Relaxed structures: SrRhAl4Si2

In SrRhAl4Si2, one Al atom in 16 was replaced by Ga, Hg or Tl. All runs used one cell of 32 atoms, in which the atoms and the lattice relaxed.

Ga substituting for Al in SrRhAl4Si2 (P4/mmm), 1 in 16, relaxed in r2SCAN:
32
Lattice="0 8.4147 0 -8.4041 0 0 4.2021 4.2073 8.3099" pbc="T T T"
Sr -4.202 4.21 0.004
Sr 0 4.202 0.014
Sr -4.202 8.412 0.004
Sr 0 8.42 0.014
Si -6.288 2.104 1.198
Si -2.116 2.104 1.198
Si -6.305 6.311 1.202
Si -2.099 6.311 1.202
Ga 0 2.104 2.733
Al -4.202 2.104 2.783
Al -6.297 4.211 2.776
Al -2.107 4.211 2.776
Al -4.202 6.311 2.779
Al 0 6.311 2.776
Al -6.297 8.411 2.776
Al -2.107 8.411 2.776
Rh -4.202 4.207 4.158
Rh 0 4.212 4.156
Rh -4.202 8.415 4.158
Rh 0 8.41 4.156
Al -2.1 4.208 5.537
Al 2.1 4.208 5.537
Al -4.202 6.311 5.538
Al 0 6.311 5.521
Al -2.1 8.414 5.537
Al 2.1 8.414 5.537
Al -4.202 10.518 5.54
Al 0 10.518 5.516
Si -2.098 6.311 7.109
Si 2.098 6.311 7.109
Si -2.101 10.518 7.11
Si 2.101 10.518 7.11

Ga substituting for Al in SrRhAl4Si2 (P4/mmm), 1 in 16, relaxed in PBEsol:
32
Lattice="0 8.3718 0 -8.3609 0 0 4.1804 4.1859 8.2813" pbc="T T T"
Sr -4.18 4.188 0.004
Sr 0 4.181 0.013
Sr -4.18 8.37 0.004
Sr 0 8.377 0.013
Si -6.257 2.093 1.189
Si -2.104 2.093 1.189
Si -6.273 6.279 1.192
Si -2.088 6.279 1.192
Ga 0 2.093 2.713
Al -4.18 2.093 2.765
Al -6.265 4.188 2.758
Al -2.095 4.188 2.758
Al -4.18 6.279 2.762
Al 0 6.279 2.759
Al -6.265 8.369 2.758
Al -2.095 8.369 2.758
Rh -4.18 4.185 4.144
Rh 0 4.189 4.141
Rh -4.18 8.372 4.144
Rh 0 8.369 4.141
Al -2.089 4.186 5.526
Al 2.089 4.186 5.526
Al -4.18 6.279 5.527
Al 0 6.279 5.51
Al -2.089 8.371 5.526
Al 2.089 8.371 5.526
Al -4.18 10.465 5.529
Al 0 10.465 5.505
Si -2.087 6.279 7.091
Si 2.087 6.279 7.091
Si -2.089 10.465 7.092
Si 2.089 10.465 7.092

Ga substituting for Al in SrRhAl4Si2 (P4/mmm), 1 in 16, relaxed in r2SCAN+SOC:
32
Lattice="0 8.4122 0 -8.4035 0 0 4.2017 4.2061 8.312" pbc="T T T"
Sr -4.202 4.209 0.004
Sr 0 4.201 0.014
Sr -4.202 8.409 0.004
Sr 0 8.417 0.014
Si -6.288 2.103 1.198
Si -2.116 2.103 1.198
Si -6.305 6.309 1.202
Si -2.099 6.309 1.202
Ga 0 2.103 2.733
Al -4.202 2.103 2.783
Al -6.296 4.21 2.776
Al -2.107 4.21 2.776
Al -4.202 6.309 2.779
Al 0 6.309 2.776
Al -6.296 8.409 2.776
Al -2.107 8.409 2.776
Rh -4.202 4.205 4.159
Rh 0 4.211 4.157
Rh -4.202 8.413 4.159
Rh 0 8.408 4.157
Al -2.1 4.206 5.539
Al 2.1 4.206 5.539
Al -4.202 6.309 5.539
Al 0 6.309 5.523
Al -2.1 8.412 5.539
Al 2.1 8.412 5.539
Al -4.202 10.515 5.542
Al 0 10.515 5.518
Si -2.098 6.309 7.111
Si 2.098 6.309 7.111
Si -2.101 10.515 7.112
Si 2.101 10.515 7.112

Ga substituting for Al in SrRhAl4Si2 (P4/mmm), 1 in 16, relaxed in HSE06:
32
Lattice="0 8.3848 0 -8.3649 0 0 4.1824 4.1924 8.3331" pbc="T T T"
Sr -4.182 4.196 0.003
Sr 0 4.188 0.011
Sr -4.182 8.381 0.003
Sr 0 8.389 0.011
Si -6.258 2.096 1.193
Si -2.107 2.096 1.193
Si -6.277 6.289 1.199
Si -2.088 6.289 1.199
Ga 0 2.096 2.74
Al -4.182 2.096 2.788
Al -6.268 4.195 2.78
Al -2.097 4.195 2.78
Al -4.182 6.289 2.784
Al 0 6.289 2.782
Al -6.268 8.382 2.78
Al -2.097 8.382 2.78
Rh -4.182 4.191 4.169
Rh 0 4.198 4.17
Rh -4.182 8.386 4.169
Rh 0 8.38 4.17
Al 0 6.289 5.54
Al 0 10.481 5.538
Al -2.091 4.193 5.557
Al 2.091 4.193 5.557
Al -4.182 6.289 5.554
Al -2.091 8.385 5.557
Al 2.091 8.385 5.557
Al -4.182 10.481 5.558
Si -2.089 6.289 7.135
Si 2.089 6.289 7.135
Si -2.091 10.481 7.138
Si 2.091 10.481 7.138

Hg substituting for Al in SrRhAl4Si2 (P4/mmm), 1 in 16, relaxed in r2SCAN:
32
Lattice="0 8.4187 0 -8.43 0 0 4.215 4.2093 8.3658" pbc="T T T"
Si -6.23 2.105 1.18
Si -2.2 2.105 1.18
Si -6.328 6.314 1.222
Si -2.102 6.314 1.222
Hg 0 2.105 2.573
Al -4.215 2.105 2.791
Al -6.325 4.216 2.81
Al -2.105 4.216 2.81
Al -4.215 6.314 2.793
Al 0 6.314 2.821
Al -6.325 8.412 2.81
Al -2.105 8.412 2.81
Rh -4.215 4.206 4.194
Rh -4.215 8.422 4.194
Rh 0 4.273 4.27
Rh 0 8.355 4.27
Al 0 10.523 5.524
Al -2.112 4.212 5.586
Al 2.112 4.212 5.586
Al -4.215 6.314 5.576
Al 0 6.314 5.605
Al -2.112 8.416 5.586
Al 2.112 8.416 5.586
Al -4.215 10.523 5.579
Si -2.106 6.314 7.162
Si 2.106 6.314 7.162
Si -2.109 10.523 7.164
Si 2.109 10.523 7.164
Sr -4.215 4.203 8.338
Sr -4.215 8.425 8.338
Sr 0 8.436 8.34
Sr 0 12.611 8.34

Hg substituting for Al in SrRhAl4Si2 (P4/mmm), 1 in 16, relaxed in PBEsol:
32
Lattice="0 8.3773 0 -8.3839 0 0 4.1919 4.1886 8.3321" pbc="T T T"
Si -6.196 2.094 1.172
Si -2.188 2.094 1.172
Si -6.294 6.283 1.21
Si -2.09 6.283 1.21
Hg 0 2.094 2.554
Al -4.192 2.094 2.779
Al -6.294 4.191 2.791
Al -2.089 4.191 2.791
Al -4.192 6.283 2.772
Al 0 6.283 2.8
Al -6.294 8.375 2.791
Al -2.089 8.375 2.791
Rh -4.192 4.186 4.176
Rh -4.192 8.38 4.176
Rh 0 4.251 4.25
Rh 0 8.315 4.25
Al 0 10.472 5.503
Al -2.102 4.192 5.573
Al 2.102 4.192 5.573
Al -4.192 6.283 5.559
Al 0 6.283 5.595
Al -2.102 8.374 5.573
Al 2.102 8.374 5.573
Al -4.192 10.472 5.566
Si -2.097 6.283 7.14
Si 2.097 6.283 7.14
Si -2.094 10.472 7.14
Si 2.094 10.472 7.14
Sr -4.192 4.18 8.302
Sr -4.192 8.386 8.302
Sr 0 8.394 8.307
Sr 0 12.549 8.307

Hg substituting for Al in SrRhAl4Si2 (P4/mmm), 1 in 16, relaxed in r2SCAN+SOC:
32
Lattice="0 8.4157 0 -8.4261 0 0 4.213 4.2078 8.365" pbc="T T T"
Si -6.231 2.104 1.182
Si -2.195 2.104 1.182
Si -6.325 6.312 1.223
Si -2.101 6.312 1.223
Hg 0 2.104 2.564
Al -4.213 2.104 2.792
Al -6.323 4.213 2.81
Al -2.103 4.213 2.81
Al -4.213 6.312 2.794
Al 0 6.312 2.82
Al -6.323 8.411 2.81
Al -2.103 8.411 2.81
Rh -4.213 4.205 4.193
Rh -4.213 8.419 4.193
Rh 0 4.269 4.267
Rh 0 8.354 4.267
Al 0 10.52 5.52
Al -2.111 4.21 5.586
Al 2.111 4.21 5.586
Al -4.213 6.312 5.576
Al 0 6.312 5.603
Al -2.111 8.413 5.586
Al 2.111 8.413 5.586
Al -4.213 10.52 5.58
Si -2.105 6.312 7.162
Si 2.105 6.312 7.162
Si -2.108 10.52 7.163
Si 2.108 10.52 7.163
Sr -4.213 4.201 8.337
Sr -4.213 8.422 8.337
Sr 0 8.433 8.341
Sr 0 12.606 8.341

Hg substituting for Al in SrRhAl4Si2 (P4/mmm), 1 in 16, relaxed in HSE06:
32
Lattice="0 8.3891 0 -8.3996 0 0 4.1998 4.1946 8.3803" pbc="T T T"
Si -6.207 2.097 1.178
Si -2.192 2.097 1.178
Si -6.305 6.292 1.218
Si -2.095 6.292 1.218
Hg 0 2.097 2.58
Al -4.2 2.097 2.793
Al -6.304 4.198 2.812
Al -2.096 4.198 2.812
Al -4.2 6.292 2.794
Al 0 6.292 2.823
Al -6.304 8.386 2.812
Al -2.096 8.386 2.812
Rh -4.2 4.192 4.202
Rh -4.2 8.392 4.202
Rh 0 4.262 4.281
Rh 0 8.322 4.281
Al 0 10.486 5.527
Al -2.104 4.197 5.599
Al 2.104 4.197 5.599
Al -4.2 6.292 5.587
Al 0 6.292 5.622
Al -2.104 8.386 5.599
Al 2.104 8.386 5.599
Al -4.2 10.486 5.593
Si -2.099 6.292 7.182
Si 2.099 6.292 7.182
Si -2.101 10.486 7.182
Si 2.101 10.486 7.182
Sr -4.2 4.187 8.348
Sr -4.2 8.397 8.348
Sr 0 8.406 8.348
Sr 0 12.567 8.348

Tl substituting for Al in SrRhAl4Si2 (P4/mmm), 1 in 16, relaxed in r2SCAN:
32
Lattice="0 8.4612 0 -8.4578 0 0 4.2289 4.2306 8.3598" pbc="T T T"
Si -6.216 2.115 1.159
Si -2.242 2.115 1.159
Si -6.353 6.346 1.215
Si -2.105 6.346 1.215
Tl 0 2.115 2.646
Al -4.229 2.115 2.813
Al -6.315 4.271 2.807
Al -2.143 4.271 2.807
Al -4.229 6.346 2.803
Al 0 6.346 2.814
Al -6.315 8.421 2.807
Al -2.143 8.421 2.807
Rh -4.229 4.23 4.198
Rh 0 4.29 4.25
Rh 0 8.402 4.25
Rh -4.229 8.462 4.198
Al -2.118 4.232 5.576
Al 2.118 4.232 5.576
Al -4.229 6.346 5.57
Al 0 6.346 5.587
Al -2.118 8.459 5.576
Al 2.118 8.459 5.576
Al -4.229 10.576 5.572
Al 0 10.576 5.582
Si -2.108 6.346 7.145
Si 2.108 6.346 7.145
Si -2.12 10.576 7.16
Si 2.12 10.576 7.16
Sr -4.229 4.229 8.326
Sr -4.229 8.463 8.326
Sr 0 8.484 8.325
Sr 0 12.669 8.325

Tl substituting for Al in SrRhAl4Si2 (P4/mmm), 1 in 16, relaxed in PBEsol:
32
Lattice="0 8.4157 0 -8.41 0 0 4.205 4.2078 8.3333" pbc="T T T"
Si -6.173 2.104 1.153
Si -2.237 2.104 1.153
Si -6.317 6.312 1.205
Si -2.093 6.312 1.205
Tl 0 2.104 2.62
Al -4.205 2.104 2.808
Al -6.282 4.244 2.791
Al -2.128 4.244 2.791
Al -4.205 6.312 2.785
Al 0 6.312 2.798
Al -6.282 8.379 2.791
Al -2.128 8.379 2.791
Rh -4.205 4.208 4.187
Rh 0 4.263 4.235
Rh -4.205 8.415 4.187
Rh 0 8.36 4.235
Al -2.106 4.209 5.567
Al 2.106 4.209 5.567
Al -4.205 6.312 5.561
Al 0 6.312 5.579
Al -2.106 8.414 5.567
Al 2.106 8.414 5.567
Al -4.205 10.52 5.567
Al 0 10.52 5.562
Si -2.099 6.312 7.129
Si 2.099 6.312 7.129
Si -2.106 10.52 7.142
Si 2.106 10.52 7.142
Sr -4.205 4.204 8.297
Sr -4.205 8.419 8.297
Sr 0 8.439 8.296
Sr 0 12.6 8.296

Tl substituting for Al in SrRhAl4Si2 (P4/mmm), 1 in 16, relaxed in r2SCAN+SOC:
32
Lattice="0 8.458 0 -8.4541 0 0 4.2271 4.229 8.3587" pbc="T T T"
Si -6.214 2.115 1.161
Si -2.24 2.115 1.161
Si -6.35 6.344 1.216
Si -2.104 6.344 1.216
Tl 0 2.115 2.639
Al -4.227 2.115 2.814
Al -6.313 4.268 2.807
Al -2.141 4.268 2.807
Al -4.227 6.344 2.802
Al 0 6.344 2.814
Al -6.313 8.419 2.807
Al -2.141 8.419 2.807
Rh -4.227 4.228 4.197
Rh 0 4.285 4.247
Rh 0 8.402 4.247
Rh -4.227 8.459 4.197
Al -2.116 4.23 5.575
Al 2.116 4.23 5.575
Al -4.227 6.344 5.57
Al 0 6.344 5.583
Al -2.116 8.457 5.575
Al 2.116 8.457 5.575
Al -4.227 10.573 5.573
Al 0 10.573 5.575
Si -2.108 6.344 7.145
Si 2.108 6.344 7.145
Si -2.119 10.573 7.159
Si 2.119 10.573 7.159
Sr -4.227 4.227 8.327
Sr -4.227 8.46 8.327
Sr 0 8.481 8.326
Sr 0 12.664 8.326

Tl substituting for Al in SrRhAl4Si2 (P4/mmm), 1 in 16, relaxed in HSE06:
32
Lattice="0 8.4294 0 -8.4176 0 0 4.2088 4.2147 8.3794" pbc="T T T"
Si -6.189 2.107 1.159
Si -2.229 2.107 1.159
Si -6.323 6.322 1.212
Si -2.094 6.322 1.212
Tl 0 2.107 2.654
Al -4.209 2.107 2.82
Al -6.286 4.252 2.81
Al -2.132 4.252 2.81
Al -4.209 6.322 2.806
Al 0 6.322 2.819
Al -6.286 8.392 2.81
Al -2.132 8.392 2.81
Rh -4.209 4.214 4.209
Rh -4.209 8.43 4.209
Rh 0 4.273 4.261
Rh 0 8.371 4.261
Al -2.107 4.217 5.593
Al 2.107 4.217 5.593
Al -4.209 6.322 5.584
Al 0 6.322 5.604
Al -2.107 8.427 5.593
Al 2.107 8.427 5.593
Al -4.209 10.537 5.589
Al 0 10.537 5.594
Si -2.099 6.322 7.17
Si 2.099 6.322 7.17
Si -2.11 10.537 7.184
Si 2.11 10.537 7.184
Sr -4.209 4.212 8.34
Sr -4.209 8.432 8.34
Sr 0 8.452 8.338
Sr 0 12.622 8.338
